Relaxed crystal structures

LaPoF (P63/mmc), relaxed in r2SCAN+rVV10:
{"group": "P6_3/mmc", "cell": {"a": 4.326, "c": 9.29}, "sites": [["La", "2c", "1/3", "2/3", 0.25], ["Po", "2a", 0, 0, 0], ["F", "2d", "1/3", "2/3", 0.75]]}

LaSCl (R-3m), relaxed in r2SCAN+rVV10:
{"group": "R-3m", "cell": {"a": 4.828, "c": 23.868}, "sites": [["La", "6c", 0, 0, 0.2414], ["S", "6c", 0, 0, 0.1219], ["Cl", "6c", 0, 0, 0.3714]]}

LaSBr (R-3m), relaxed in r2SCAN+rVV10:
{"group": "R-3m", "cell": {"a": 4.747, "c": 27.884}, "sites": [["La", "6c", 0, 0, 0.2317], ["S", "6c", 0, 0, 0.1293], ["Br", "6c", 0, 0, 0.3775]]}

AcSBr (P63mc), relaxed in r2SCAN+rVV10:
{"group": "P6_3mc", "cell": {"a": 4.924, "c": 18.541}, "sites": [["Ac", "2a", 0, 0, 0.0862], ["Ac", "2b", "1/3", "2/3", 0.7872], ["S", "2b", "1/3", "2/3", 0.6271], ["S", "2a", 0, 0, 0.2438], ["Br", "2b", "1/3", "2/3", -0.0033], ["Br", "2b", "1/3", "2/3", 0.3708]]}

AcSBr (R-3m), no spin, relaxed in r2SCAN+rVV10:
{"group": "R-3m", "cell": {"a": 4.859, "c": 29.705}, "sites": [["Ac", "6c", 0, 0, 0.397], ["S", "6c", 0, 0, 0.2972], ["Br", "6c", 0, 0, 0.1206]]}

AcSBr (P63mc), relaxed in r2SCAN:
{"group": "P6_3mc", "cell": {"a": 4.902, "c": 19.786}, "sites": [["Ac", "2a", 0, 0, 0.088], ["Ac", "2b", "1/3", "2/3", 0.7785], ["S", "2b", "1/3", "2/3", 0.6282], ["S", "2a", 0, 0, 0.2374], ["Br", "2b", "1/3", "2/3", 0.0022], ["Br", "2b", "1/3", "2/3", 0.3619]]}

YSCl (R-3m), relaxed in r2SCAN:
{"group": "R-3m", "cell": {"a": 4.631, "c": 23.19}, "sites": [["Y", "6c", 0, 0, 0.2397], ["S", "6c", 0, 0, 0.122], ["Cl", "6c", 0, 0, 0.3718]]}
